Relaxed structures from a DFT study of hexafluorobutadiene adsorbed on TiN(111), with a full layer of O in the places of the next N, and H on one O in three

They can include metastable forms and reference structures, such as a clean host or a free molecule. Learned potentials proposed many of the starting structures, and made any amorphous part.

A slab (C4F6H4N36O24Ti48), relaxed in vdW-DF2 with the first 48 atoms held:
122
Lattice="10.6041 0 0 -5.3021 9.1834 0 0 0 31.7688" pbc="T T F"
O 1.768 0 5.124
O 7.069 0 5.124
O -0.883 1.531 5.124
O 4.418 1.531 5.124
O 1.768 3.061 5.124
O 7.069 3.061 5.124
O -0.883 4.592 5.124
O 4.418 4.592 5.124
O -3.535 6.122 5.124
O 1.768 6.122 5.124
O -0.883 7.653 5.124
O 4.418 7.653 5.124
Ti 3.534 0 6.098
Ti 8.837 0 6.098
Ti 0.883 1.531 6.098
Ti 6.186 1.531 6.098
Ti -1.768 3.061 6.098
Ti 3.534 3.061 6.098
Ti 0.883 4.592 6.098
Ti 6.186 4.592 6.098
Ti -1.768 6.122 6.098
Ti 3.534 6.122 6.098
Ti -4.418 7.653 6.098
Ti 0.883 7.653 6.098
N 0 0 7.348
N 5.302 0 7.348
N 2.651 1.531 7.348
N 7.953 1.531 7.348
N 0 3.061 7.348
N 5.302 3.061 7.348
N -2.651 4.592 7.348
N 2.651 4.592 7.348
N 0 6.122 7.348
N 5.302 6.122 7.348
N -2.651 7.653 7.348
N 2.651 7.653 7.348
Ti 1.768 0 8.597
Ti 7.069 0 8.597
Ti -0.883 1.531 8.597
Ti 4.418 1.531 8.597
Ti 1.768 3.061 8.597
Ti 7.069 3.061 8.597
Ti -0.883 4.592 8.597
Ti 4.418 4.592 8.597
Ti -3.535 6.122 8.597
Ti 1.768 6.122 8.597
Ti -0.883 7.653 8.597
Ti 4.418 7.653 8.597
N 6.183 4.588 9.85
N 0.882 1.535 9.852
N 6.183 1.535 9.852
N -1.762 3.062 9.851
N 3.539 3.062 9.853
N 0.882 4.588 9.851
N -1.769 6.128 9.852
N 3.533 6.127 9.853
N -4.413 7.654 9.853
N 0.888 7.653 9.853
N -1.77 9.179 9.851
N 3.532 9.179 9.85
Ti -0.001 0 11.098
Ti 2.651 1.529 11.099
Ti 7.951 1.53 11.095
Ti 0.002 3.064 11.13
Ti 5.303 3.064 11.13
Ti 2.65 4.591 11.099
Ti 7.952 4.591 11.095
Ti -0.001 6.121 11.1
Ti 5.302 6.123 11.097
Ti -2.649 7.656 11.131
Ti 2.652 7.656 11.131
Ti -0.001 9.182 11.099
N -0.878 1.536 12.361
N 4.421 1.537 12.365
N 1.756 3.062 12.367
N 7.058 3.062 12.361
N -0.876 4.583 12.364
N 4.423 4.583 12.365
N -3.531 6.13 12.363
N 1.771 6.129 12.367
N -0.894 7.655 12.368
N 4.408 7.652 12.366
N -3.528 9.174 12.368
N 1.772 9.174 12.365
Ti 3.584 0.082 13.594
Ti 8.884 0.082 13.584
Ti 0.931 1.452 13.582
Ti 6.23 1.454 13.576
Ti 3.445 3.062 13.58
Ti 8.75 3.062 13.564
Ti 0.932 4.673 13.595
Ti 6.231 4.672 13.582
Ti -1.721 6.045 13.574
Ti 3.582 6.044 13.582
Ti 0.792 7.653 13.584
Ti 6.093 7.655 13.583
O 5.306 0 14.612
O 2.65 1.528 14.607
O 7.951 1.53 14.605
O 2.65 4.59 14.607
O 7.952 4.588 14.606
O -0.004 6.119 14.608
O 5.304 6.118 14.606
O 5.298 9.182 14.606
O -0.004 3.056 14.722
O 5.298 3.063 14.72
O -2.652 7.648 14.726
O 2.652 7.652 14.722
H -0.018 3.023 15.694
H 5.276 3.089 15.692
H -2.661 7.628 15.696
H 2.662 7.658 15.693
F 9.385 1.95 17.43
F -3.05 5.738 17.445
C -2.444 4.547 17.51
F -1.112 4.659 17.474
C 8.022 2.042 17.597
C 7.488 3.388 17.594
F 6.107 3.475 17.599
F 2.638 8.87 17.588
C 7.342 0.888 17.685
F 6.022 0.776 17.848

A slab (C4F6H4N36O24Ti48), relaxed in rev-vdW-DF2 with the first 48 atoms held:
122
Lattice="10.362 0 0 -5.181 8.9737 0 0 0 31.0434" pbc="T T F"
O 1.727 0 5.007
O 6.908 0 5.007
O -0.863 1.496 5.007
O 4.317 1.496 5.007
O 1.727 2.991 5.007
O 6.908 2.991 5.007
O -0.863 4.487 5.007
O 4.317 4.487 5.007
O -3.454 5.982 5.007
O 1.727 5.982 5.007
O -0.863 7.479 5.007
O 4.317 7.479 5.007
Ti 3.454 0 5.958
Ti 8.635 0 5.958
Ti 0.863 1.496 5.958
Ti 6.045 1.496 5.958
Ti -1.727 2.991 5.958
Ti 3.454 2.991 5.958
Ti 0.863 4.487 5.958
Ti 6.045 4.487 5.958
Ti -1.727 5.982 5.958
Ti 3.454 5.982 5.958
Ti -4.317 7.479 5.958
Ti 0.863 7.479 5.958
N 0 0 7.18
N 5.181 0 7.18
N 2.591 1.496 7.18
N 7.772 1.496 7.18
N 0 2.991 7.18
N 5.181 2.991 7.18
N -2.591 4.487 7.18
N 2.591 4.487 7.18
N 0 5.982 7.18
N 5.181 5.982 7.18
N -2.591 7.479 7.18
N 2.591 7.479 7.18
Ti 1.727 0 8.401
Ti 6.908 0 8.401
Ti -0.863 1.496 8.401
Ti 4.317 1.496 8.401
Ti 1.727 2.991 8.401
Ti 6.908 2.991 8.401
Ti -0.863 4.487 8.401
Ti 4.317 4.487 8.401
Ti -3.454 5.982 8.401
Ti 1.727 5.982 8.401
Ti -0.863 7.479 8.401
Ti 4.317 7.479 8.401
N 0.866 1.497 9.625
N 6.046 1.499 9.626
N -1.72 2.991 9.626
N 3.462 2.992 9.626
N 0.864 4.486 9.626
N 6.046 4.487 9.626
N -1.729 5.984 9.626
N 3.451 5.985 9.625
N 0.86 7.479 9.626
N 6.043 7.479 9.626
N -1.729 8.972 9.624
N 3.451 8.972 9.623
Ti -0.004 0.006 10.838
Ti 5.179 0.008 10.841
Ti 2.595 1.502 10.85
Ti -2.585 4.478 10.848
Ti 2.595 4.48 10.85
Ti -0.003 5.976 10.838
Ti 5.176 5.978 10.835
Ti 7.775 1.501 10.853
Ti 0.014 2.99 10.851
Ti 5.194 2.994 10.853
Ti -2.597 7.479 10.854
Ti 2.582 7.48 10.853
N -0.863 1.497 12.08
N 4.317 1.494 12.084
N 1.711 2.994 12.077
N 6.892 2.993 12.079
N -0.865 4.49 12.085
N 4.318 4.485 12.082
N -3.446 5.99 12.072
N 1.733 5.991 12.071
N -0.861 7.477 12.081
N 4.324 7.478 12.077
N -3.445 8.964 12.071
N 1.735 8.965 12.073
Ti 3.464 0.013 13.337
Ti 8.647 0.018 13.32
Ti 0.895 1.439 13.251
Ti 6.08 1.437 13.262
Ti 3.382 2.993 13.261
Ti 8.565 2.993 13.261
Ti 0.902 4.553 13.27
Ti 6.081 4.554 13.264
Ti -1.714 5.986 13.35
Ti 3.469 5.973 13.316
Ti -4.322 7.487 13.326
Ti 0.857 7.488 13.312
O 2.592 1.491 14.273
O 7.776 1.492 14.275
O -2.586 4.487 14.268
O 2.593 4.487 14.272
O -0.002 5.98 14.273
O 5.176 5.984 14.27
O -2.593 7.477 14.27
O 2.592 7.473 14.289
O -0.004 8.972 14.275
O 5.177 8.968 14.273
O 0.002 2.989 14.396
O 5.183 2.994 14.407
H 0.038 2.924 15.372
H 5.186 3.002 15.383
H 2.612 7.408 15.962
H -3.636 8.102 16.655
F 0.742 1.623 16.854
F 6.693 5.559 16.875
F 2.66 7.357 16.914
C -4.365 7.74 17.378
C 5.916 6.414 17.536
C -0.006 1.051 17.815
C 5.193 8.707 18.077
F 5.096 5.759 18.334
F -0.739 1.946 18.453
F 4.405 8.286 19.084

A slab (C4F6H4N36O24Ti48), relaxed in vdW-DF2 with the first 48 atoms held:
122
Lattice="10.6041 0 0 -5.3021 9.1834 0 0 0 31.7688" pbc="T T F"
O 1.768 0 5.124
O 7.069 0 5.124
O -0.883 1.531 5.124
O 4.418 1.531 5.124
O 1.768 3.061 5.124
O 7.069 3.061 5.124
O -0.883 4.592 5.124
O 4.418 4.592 5.124
O -3.535 6.122 5.124
O 1.768 6.122 5.124
O -0.883 7.653 5.124
O 4.418 7.653 5.124
Ti 3.534 0 6.098
Ti 8.837 0 6.098
Ti 0.883 1.531 6.098
Ti 6.186 1.531 6.098
Ti -1.768 3.061 6.098
Ti 3.534 3.061 6.098
Ti 0.883 4.592 6.098
Ti 6.186 4.592 6.098
Ti -1.768 6.122 6.098
Ti 3.534 6.122 6.098
Ti -4.418 7.653 6.098
Ti 0.883 7.653 6.098
N 0 0 7.348
N 5.302 0 7.348
N 2.651 1.531 7.348
N 7.953 1.531 7.348
N 0 3.061 7.348
N 5.302 3.061 7.348
N -2.651 4.592 7.348
N 2.651 4.592 7.348
N 0 6.122 7.348
N 5.302 6.122 7.348
N -2.651 7.653 7.348
N 2.651 7.653 7.348
Ti 1.768 0 8.597
Ti 7.069 0 8.597
Ti -0.883 1.531 8.597
Ti 4.418 1.531 8.597
Ti 1.768 3.061 8.597
Ti 7.069 3.061 8.597
Ti -0.883 4.592 8.597
Ti 4.418 4.592 8.597
Ti -3.535 6.122 8.597
Ti 1.768 6.122 8.597
Ti -0.883 7.653 8.597
Ti 4.418 7.653 8.597
N 0.887 1.531 9.849
N 6.187 1.534 9.85
N -1.77 6.126 9.849
N 3.531 6.126 9.848
N 6.184 7.654 9.85
N -1.77 9.18 9.848
N 3.531 9.181 9.847
N -1.758 3.062 9.851
N 3.544 3.062 9.851
N 0.885 4.591 9.85
N 6.188 4.592 9.851
N 0.879 7.654 9.851
Ti 5.297 0.011 11.086
Ti 10.597 0.007 11.084
Ti 2.658 1.537 11.101
Ti 7.959 1.536 11.105
Ti 0.024 3.057 11.099
Ti 5.323 3.066 11.104
Ti -2.641 4.585 11.099
Ti 2.658 4.585 11.101
Ti -0.008 6.114 11.085
Ti 5.291 6.117 11.08
Ti -2.661 7.653 11.113
Ti 2.637 7.655 11.112
N 1.773 6.129 12.35
N -3.527 9.178 12.349
N -0.883 1.532 12.36
N 4.418 1.53 12.365
N 1.75 3.065 12.358
N 7.052 3.063 12.36
N -0.885 4.596 12.364
N 4.419 4.592 12.363
N -3.527 6.128 12.352
N -0.88 7.651 12.361
N 4.425 7.653 12.356
N 1.775 9.178 12.352
Ti 8.851 0.021 13.648
Ti 0.916 1.467 13.559
Ti 6.225 1.463 13.572
Ti 3.452 3.064 13.57
Ti 8.757 3.066 13.569
Ti 0.925 4.669 13.577
Ti 6.224 4.672 13.57
Ti 3.555 6.114 13.647
Ti -4.427 7.666 13.633
Ti 0.879 7.667 13.62
Ti 3.549 0.019 13.666
Ti -1.752 6.131 13.697
O 2.655 1.523 14.582
O 7.962 1.526 14.582
O -2.641 4.599 14.576
O 2.656 4.598 14.579
O -0.008 6.122 14.584
O 5.295 6.128 14.58
O 2.654 7.649 14.596
O -2.651 7.653 14.578
O -0.008 9.181 14.585
O 5.295 9.177 14.583
O 0.003 3.062 14.706
O 5.306 3.067 14.72
H 0.03 3.002 15.679
H 5.308 3.075 15.693
H 2.727 7.608 16.338
H -3.694 8.437 17.012
F 0.7 1.726 17.192
F 6.971 5.88 17.162
F 2.839 7.584 17.282
C -4.416 8.039 17.711
C 6.146 6.709 17.838
C -0.033 1.109 18.167
C 5.346 8.977 18.417
F 5.324 5.998 18.615
F -0.806 1.985 18.817
F 4.568 8.509 19.44
